Relaxed structures: amorphous W62B38

A learned potential made each cell by melting and quenching, and DFT then relaxed it at 0 K.

A cell of the glass, with its volume free (38 B and 62 W atoms), relaxed in r2SCAN:
100
Lattice="10.7242 0 0 0 10.7242 0 0 0 10.7242" pbc="T T T"
W 5.711 4.386 0.168
W 8.39 4.958 0.161
W 0.375 7.799 0.18
W 2.882 9.008 0.59
W 6.462 1.171 0.758
W 9.289 2.213 0.805
W 1.245 2.43 0.796
W 6.052 8.84 0.904
B 2.68 0.544 0.999
W 3.104 4.289 1.043
W 0.469 10.602 1.178
B 4.366 0.033 1.299
W 0.215 4.912 1.676
B 5.05 3.142 1.847
B 4.445 5.809 1.81
W 8.488 10.037 1.945
B 7.926 7.985 2.032
W 7.256 3.454 2.126
W 6.743 6.225 2.149
W 2.237 6.818 2.124
B 0.955 8.716 2.23
B 8.809 5.038 2.532
W 9.963 7.23 2.641
B 9.967 0.98 2.686
W 3.46 1.908 2.663
B 1.722 3.466 2.875
W 4.632 7.74 2.952
W 2.844 9.794 3.071
W 5.65 10.601 3.135
B 6.714 8.617 3.31
W 7.896 1.421 3.519
W 10.099 3.154 3.495
W 3.587 4.901 3.698
B 8.416 8.324 3.693
W 1.2 1.232 3.829
B 1.069 8 3.85
B 9.772 5.382 3.959
W 5.52 2.805 4.096
W 10.413 9.774 4.107
B 5.703 5.161 4.222
W 1.117 5.81 4.493
W 7.808 4.528 4.626
W 6.736 6.986 5.034
W 3.013 7.61 5.034
B 6.144 0.836 5.121
W 7.801 9.937 5.097
B 1.996 10.017 5.113
W 3.796 0.784 5.215
B 4.652 6.196 5.189
W 2.201 3.306 5.273
W 9.437 7.196 5.4
W 5.27 9.169 5.406
B 0.112 2.39 5.459
W 10.016 4.309 6.144
W 7.811 2.123 6.165
B 9.414 0.474 6.35
B 5.439 2.049 6.285
B 9.537 9.349 6.328
W 5.311 4.314 6.369
W 0.898 8.377 6.382
W 1.043 0.741 6.546
B 8.158 5.856 6.682
B 9.954 2.046 6.971
B 3.055 4.054 7.009
B 7.542 4.189 7.016
W 1.628 5.737 7.184
W 3.239 9.817 7.178
W 6.098 0.17 7.324
W 4.627 6.962 7.358
W 7.432 8.079 7.41
B 8.363 10.238 7.445
W 3.595 1.982 7.644
B 5.35 8.944 7.913
B 0.997 9.934 8.097
W 0.913 3.244 8.174
W 9.864 6.104 8.401
W 9.865 8.719 8.441
W 6.166 2.656 8.541
W 6.804 5.628 8.536
W 8.88 3.302 8.65
B 3.11 6.392 8.741
W 9.956 0.718 8.945
W 3.986 4.46 8.873
W 2.114 8.194 8.942
B 6.123 7.87 9.326
W 2.057 0.632 9.423
W 7.521 10.002 9.59
W 4.589 10.272 9.63
B 2.451 3.041 9.699
B 7.975 1.491 9.766
B 0.57 9.751 9.832
W 1.562 5.401 9.942
B 10.415 4.027 10.236
B 7.444 2.997 10.453
B 10.243 5.863 10.53
W 4.287 6.869 10.544
W 4.129 2.025 10.613
B 6.54 6.493 10.621
W 8.432 7.641 10.639
B 9.634 9.692 10.571

A cell of the glass, with its volume free (38 B and 62 W atoms), relaxed in r2SCAN:
100
Lattice="10.6921 0 0 0 10.6921 0 0 0 10.6921" pbc="T T T"
B 1.764 2.174 0.042
W 4.403 1.401 0.064
W 7.434 6.629 0.134
B 1.362 6.918 0.109
B 9.565 7.516 0.14
B 6.777 1.941 0.242
W 1.553 4.534 0.261
W 3.804 6.222 0.334
W 0.187 0.442 0.382
W 2.793 8.859 0.372
W 8.519 9.485 0.448
B 4.888 9.921 0.486
W 5.685 3.991 0.576
B 2.365 0.508 0.7
B 3.478 3.374 0.787
B 8.715 0.993 1.182
W 10.081 5.729 1.304
W 10.033 2.827 1.445
W 5.925 8.336 1.516
W 0.274 8.582 1.525
B 7.476 2.688 1.709
B 5.619 5.991 1.795
B 4.433 2.412 1.984
W 6.505 0.561 2.087
W 2.024 2.088 2.193
B 0.985 4.211 2.415
W 7.724 4.881 2.43
W 1.598 6.514 2.435
W 3.741 10.502 2.436
W 3.686 4.544 2.648
B 1.21 10.484 2.604
B 2.195 8.853 2.687
W 8.721 7.492 2.768
B 7.504 9.366 2.891
W 9.388 10.52 2.952
W 3.93 7.314 3.105
B 0.255 2.763 3.455
W 5.907 3.142 3.485
B 3.73 2.203 3.555
W 8.68 2.273 3.736
W 10.12 4.886 3.877
W 6.049 6.124 4.017
W 0.35 8.889 4.273
W 5.768 8.889 4.303
B 7.35 0.232 4.421
W 1.963 3.817 4.533
B 7.532 4.106 4.639
W 5.047 0.637 4.674
W 0.81 0.961 4.682
B 10.023 7.062 4.702
W 2.887 9.303 4.843
B 3.925 5.39 4.859
W 1.663 6.468 5.148
B 10.597 2.947 5.18
W 8.296 8.797 5.166
W 8.364 5.955 5.541
B 8.955 3.606 5.645
W 4.081 2.77 5.653
B 9.768 10.376 5.661
W 7.008 2.215 5.907
B 6.58 7.371 5.881
B 8.034 0.134 6.133
B 3.024 0.451 6.13
B 4.504 9.844 6.164
W 5.863 4.812 6.286
W 4.279 7.317 6.26
B 1.844 8.104 6.562
W 0.173 4.64 6.708
W 9.645 1.676 6.832
W 3.053 4.834 6.909
W 10.325 7.677 6.906
W 0.939 10.152 6.913
W 1.704 2.281 6.975
W 6.326 9.364 7.175
B 9.248 5.94 7.476
B 4.693 3.457 7.615
B 7.226 0.829 7.714
W 4.684 1.024 7.681
W 8.411 4.02 7.848
W 3.256 9.213 7.867
W 7.26 6.773 7.956
W 8.889 9.815 8.043
B 1.459 4.575 8.549
W 2.326 6.709 8.645
B 10.671 0.473 8.727
W 4.946 5.465 8.784
W 6.309 2.773 8.872
W 2.228 0.623 9.156
W 0.159 2.874 9.214
W 3.245 3.343 9.282
B 6.932 4.957 9.339
W 10.347 5.884 9.307
B 8.95 7.894 9.275
B 7.294 8.589 9.291
W 0.43 8.789 9.438
W 5.068 8.141 9.494
W 8.72 1.413 9.609
B 4.224 10.226 9.554
W 6.492 10.64 9.724
W 8.423 4.019 10.531

A cell of the glass, with its volume free (38 B and 62 W atoms), relaxed in r2SCAN:
100
Lattice="10.7304 0 0 0 10.7304 0 0 0 10.7304" pbc="T T T"
B 7.134 8.627 0.179
W 7.553 0.127 0.407
W 2.108 1.915 0.354
W 1.822 9.956 0.515
W 0.169 6.81 0.588
W 10.177 1.021 0.774
W 7.038 2.812 0.776
W 4.781 9.072 1.024
W 4.444 3.026 1.129
B 7.625 5.034 1.088
B 0.269 8.707 1.622
W 0.181 4.148 1.707
B 9.005 6.006 1.695
B 5.841 1.067 1.809
B 1.833 6.001 1.796
W 6.561 6.91 1.889
W 8.833 8.42 2.016
B 6.128 4.613 2.114
B 1.356 0.843 2.164
W 3.928 5.421 2.201
W 2.474 8.237 2.376
W 3.751 0.459 2.488
B 8.841 10.668 2.485
W 2.341 2.842 2.913
W 6.586 9.738 2.941
W 8.335 4.179 2.999
B 4.736 7.591 2.964
W 7.606 1.625 3.198
B 1.822 5.035 3.228
W 0.067 6.698 3.271
W 10.315 1.812 3.42
W 0.392 9.911 3.404
B 4.399 9.282 3.46
W 5.325 2.913 3.568
B 1.895 0.859 3.812
W 5.72 5.589 4.284
W 3.044 6.73 4.386
W 0.29 4.024 4.493
W 8.13 7.243 4.54
B 1.314 8.247 4.626
B 3.59 1.675 4.721
W 8.635 10.182 4.744
B 9.43 5.407 4.786
B 10.104 8.331 4.786
W 3.153 4.178 4.96
W 2.97 10.067 5.013
W 5.647 0.439 5.093
B 10.389 0.577 5.188
W 5.336 8.132 5.167
W 7.615 4.271 5.506
B 7.476 1.598 5.798
W 1.328 1.747 5.81
W 0.42 6.529 5.975
B 7.32 8.94 6.174
W 5.369 2.99 6.282
W 0.482 9.631 6.279
B 1.448 3.906 6.405
B 8.901 5.901 6.363
W 2.777 7.872 6.587
B 7.38 10.678 6.618
B 3.136 3.431 7.047
W 4.709 5.487 7.024
B 7.974 2.75 7.137
W 9.995 3.991 7.067
W 6.961 6.847 7.136
W 9.358 1.01 7.168
W 3.681 1.103 7.23
W 9.345 7.995 7.213
B 2.43 9.984 7.271
B 4.823 7.647 7.38
W 5.404 9.708 7.378
W 2.112 5.423 7.844
B 9.023 5.949 8.081
B 9.982 9.857 8.187
W 6.561 1.41 8.352
W 6.996 4.364 8.36
W 1.392 2.833 8.46
B 3.562 7.138 8.482
W 7.732 9.5 8.582
W 1.188 8.273 8.694
W 1.007 0.291 8.778
W 4.329 3.307 9.012
B 10.139 6.963 9.102
W 3.533 9.555 9.204
B 2.981 1.169 9.293
B 3.92 5.614 9.254
B 9.318 0.255 9.4
W 8.974 2.439 9.489
B 1.113 6.257 9.515
W 5.588 7.511 9.49
W 10.194 4.751 9.553
B 5.883 9.738 9.808
W 8.168 6.66 10.219
B 8.018 4.398 10.302
W 9.875 9.057 10.303
W 4.822 0.904 10.405
B 0.262 2.945 10.495
W 2.223 4.556 10.649
W 5.528 5.148 10.674
W 3.008 7.113 10.708

A cell of the glass, with its volume free (38 B and 62 W atoms), relaxed in r2SCAN:
100
Lattice="10.695 0 0 0 10.695 0 0 0 10.695" pbc="T T T"
B 8.065 6.662 0.027
W 10.191 5.83 0.199
W 1.489 8.09 0.346
W 8.392 1.854 0.376
B 10.551 9.572 0.624
W 6.198 3.079 0.824
W 1.483 0.58 0.894
B 9.493 3.826 0.923
W 3.706 4.468 1.119
B 10.382 1.887 1.192
W 6.488 8.035 1.259
B 1.729 5.883 1.405
W 6.376 0.1 1.633
B 2.867 2.265 1.65
W 1.03 3.561 1.704
W 9.325 7.874 1.651
W 3.713 9.809 1.713
B 5.257 6.131 1.758
W 7.541 5.352 1.951
W 9.395 0.066 2.117
B 0.946 7.123 2.436
W 3.373 7.268 2.579
B 0.376 1.5 2.806
W 4.755 2.051 2.816
W 1.117 9.376 2.758
W 9.138 2.833 2.865
W 10.065 5.378 2.91
B 6.647 3.401 3.003
B 5.614 9.16 3.1
B 2.778 3.223 3.209
W 4.727 4.714 3.539
B 4.761 10.645 3.483
B 8.374 6.777 3.74
W 2.405 0.843 3.752
W 1.917 5.302 3.795
W 6.05 7.017 3.775
W 7.946 9.164 3.771
W 7.286 1.373 3.985
W 10.393 7.876 4.273
W 10.094 0.429 4.613
W 0.623 3.07 4.587
W 7.764 4.502 4.569
B 5.773 3.015 4.719
B 3.936 6.683 4.815
W 3.721 9.06 4.779
B 9.074 2.596 5.076
B 6.097 9.012 5.067
W 4.958 0.852 5.482
W 3.369 2.92 5.543
B 3.351 5.222 5.561
W 10.05 5.694 5.597
B 2.701 0.506 5.826
B 5.303 7.524 5.818
B 9.439 9.203 5.776
W 5.609 5.193 6.026
W 1.963 7.08 5.966
W 7.681 7.419 6.034
W 1.147 9.562 6.227
W 7.602 10.478 6.19
B 9.246 1.518 6.403
W 7.158 2.706 6.532
B 10.172 7.695 6.546
B 7.909 5.145 6.749
B 9.981 0.019 6.893
W 1.464 4.522 6.993
W 9.602 3.624 7.117
W 0.894 1.648 7.205
B 3.761 4.761 7.227
W 5.423 9.257 7.181
W 3.212 0.309 7.898
B 6.808 5.703 8.041
W 4.837 6.779 7.963
W 9.143 9.004 8.04
W 5.674 1.173 8.06
B 2.74 6.116 8.173
W 2.849 8.522 8.344
W 8.883 6.33 8.4
W 8.72 1.13 8.522
W 5.501 3.797 8.508
W 0.648 7.107 8.455
B 7.111 10.086 8.542
W 3.028 3.032 8.566
B 10.557 4.8 8.823
W 6.853 7.864 9.105
W 0.611 10.161 9.102
B 6.981 2.373 9.336
B 1.931 1.299 9.46
B 3.944 5.253 9.463
W 0.167 2.693 9.73
W 8.343 4.088 9.678
W 1.83 5.055 9.936
W 5.207 9.777 9.917
B 6.661 0.792 10.097
B 10.063 8.253 10.068
B 2.901 9.848 10.204
W 6.05 5.584 10.341
W 8.3 9.766 10.506
W 4.15 1.458 10.644
B 2.279 2.768 10.674
W 4.027 7.292 10.691

A cell of the glass, with its volume free (38 B and 62 W atoms), relaxed in r2SCAN:
100
Lattice="10.7352 0 0 0 10.7352 0 0 0 10.7352" pbc="T T T"
W 0.144 5.69 0.268
W 8.65 10.564 0.305
W 1.045 10.097 0.446
B 3.922 6.856 0.653
B 8.81 4.801 0.782
B 5.082 0.277 0.948
W 7.203 8.094 0.928
B 3.31 3.252 1.02
W 9.275 2.565 1.09
B 7.413 5.853 1.11
W 2.911 0.994 1.309
W 6.726 1.838 1.329
B 0.67 7.872 1.446
W 4.392 8.901 1.366
B 0.636 1.686 1.495
W 2.573 5.311 1.621
B 2.431 7.524 1.704
W 5.452 6.106 2.035
W 9.231 6.716 1.997
B 8.769 0.639 2.325
W 4.847 3.503 2.449
W 6.764 10.241 2.375
W 10.606 4.316 2.534
B 4.564 0.284 2.63
B 1.101 0.378 2.619
W 7.619 4.23 2.714
W 10.099 9.42 2.663
B 5.881 8.216 2.759
W 2.12 3.04 3.001
W 2.327 9.291 2.973
B 3.381 7.135 3.076
B 8.136 2.058 3.178
W 1.042 6.835 3.532
W 10.345 1.52 3.684
B 5.086 7.147 4.003
B 9.682 7.521 3.951
W 2.994 0.82 4.126
W 5.991 1.817 4.156
W 7.433 7.742 4.189
W 3.55 5.224 4.285
W 5.074 9.665 4.431
W 8.227 0.087 4.528
B 3.953 2.989 4.572
B 0.972 4.788 4.562
W 9.076 5.374 4.61
B 10.573 3.475 4.69
B 9.473 9.01 4.724
W 6.265 5.14 4.856
W 3.274 7.958 5.246
W 8.416 2.847 5.28
W 0.795 9.767 5.279
W 1.886 2.948 5.726
B 5.55 7.567 5.684
B 6.703 8.963 5.809
B 6.241 2.99 6.029
W 10.052 7.304 6.1
B 3.395 10.173 6.062
B 2.051 0.717 6.207
B 3.922 3.954 6.197
W 1.955 5.903 6.295
W 4.304 1.539 6.416
B 1.235 8.054 6.611
W 8.65 9.495 6.728
W 10.47 1.12 6.759
W 10.472 4.269 6.845
W 7.19 1.076 6.971
W 4.631 5.951 7.143
W 7.16 7.129 7.189
W 7.518 4.393 7.41
W 5.316 9.618 7.356
B 8.903 2.575 7.575
B 9.103 5.981 7.649
W 2.951 8.388 7.833
W 5.289 3.322 8.12
W 2.634 3.907 8.151
B 9.193 7.78 8.261
W 0.228 9.402 8.274
W 2.292 1.129 8.429
B 0.678 2.759 8.378
W 0.519 6.537 8.439
B 8.995 0.249 8.462
B 5.402 0.945 8.503
B 2.923 6.26 8.568
B 6.079 5.536 8.873
B 0.684 4.463 9.042
W 7.51 9.249 9.11
B 2.119 9.77 9.272
W 7.554 1.816 9.416
W 9.401 3.902 9.403
W 5.262 7.538 9.64
W 10.557 1.21 9.802
W 8.169 6.344 9.753
W 4.182 10.152 9.757
B 1.999 5.359 9.855
W 4.184 4.924 10.204
W 4.624 2.1 10.349
W 2.142 7.671 10.312
W 9.907 8.277 10.522
W 6.747 4.116 10.586
W 1.439 3.194 10.703

A cell of the glass, with its volume free (38 B and 62 W atoms), relaxed in r2SCAN:
100
Lattice="10.7173 0 0 0 10.7173 0 0 0 10.7173" pbc="T T T"
B 8.854 0.666 0.024
W 4.342 1.787 0.135
W 0.76 10.443 0.15
B 2.363 8.858 0.58
W 4.465 5.043 0.812
W 5.362 7.808 0.839
B 5.95 0.306 0.946
B 2.835 3.446 0.899
B 6.411 3.989 0.856
B 2.249 5.572 0.924
W 0.536 7.481 0.89
W 0.534 4.12 1.124
W 8.224 7.407 1.131
W 9.334 9.739 1.393
W 7.441 1.92 1.459
B 6.48 5.898 1.646
B 9.887 6.032 1.619
W 3.853 10.14 1.655
W 10.183 1.611 1.783
W 8.415 4.555 1.845
B 4.115 3.063 2.06
W 2.267 1.673 2.186
W 3.013 7.31 2.231
W 6.937 9.705 2.504
B 5.071 6.363 2.615
W 1.212 9.665 2.593
B 10.004 3.445 2.883
W 5.18 1.344 3.013
W 2.613 4.483 2.984
W 5.871 4.11 3.11
B 1.003 7.577 3.39
B 0.706 0.731 3.562
W 10.647 5.44 3.583
W 7.098 6.849 3.602
W 9.576 8.154 3.569
W 9.234 0.033 3.947
W 5.101 8.683 3.923
W 8.227 2.636 4.01
B 8.282 4.991 4.124
B 2.053 6.466 4.2
W 0.358 2.519 4.578
W 2.813 0.689 4.67
W 4.303 6.125 4.682
W 2.64 8.646 4.71
B 6.211 2.44 4.911
W 6.81 0.096 5.049
B 8.718 6.517 5.22
B 4.888 1.223 5.267
W 4.192 3.404 5.353
W 0.513 10.068 5.479
W 1.736 4.738 5.557
W 0.262 7.173 5.689
W 6.64 4.747 5.759
B 2.2 2.535 5.864
W 9.578 4.359 5.974
B 2.541 6.779 6.038
B 7.719 2.812 6.143
W 8.73 8.86 6.098
W 6.377 7.526 6.337
B 4.11 7.822 6.329
B 1.294 1.155 6.364
W 4.504 10.055 6.546
W 9.118 1.311 6.877
W 5.928 1.951 7.141
B 2.741 3.723 7.158
B 0 8.804 7.242
W 4.079 5.722 7.411
W 0.696 2.943 7.534
B 4.334 3.452 7.568
W 8.626 6.345 7.627
W 2.215 8.364 7.582
W 7.082 10.242 7.61
W 3.155 1.536 7.71
B 6.416 5.558 7.89
W 1.027 5.881 7.953
W 7.876 3.746 8.149
W 0.544 0.115 8.208
B 7.548 8.222 8.249
B 9.954 4.445 8.26
B 5.063 0.331 8.614
W 5.129 8.357 8.726
B 9.005 0.211 9
W 5.494 3.81 9.281
W 9.901 8.631 9.269
W 2.838 4.188 9.399
B 0.534 4.115 9.501
W 3.138 10.164 9.454
B 4.901 6.21 9.594
B 8.207 7.396 9.604
W 6.952 1.42 9.667
W 9.698 2.436 9.701
B 1.411 8.67 9.758
W 2.903 7.053 9.973
W 9.655 5.672 10.088
W 1.663 2.031 10.18
B 1.17 5.676 10.239
W 6.958 5.739 10.174
W 7.395 9.483 10.276
B 5.215 10.269 10.276
B 7.682 3.539 10.46
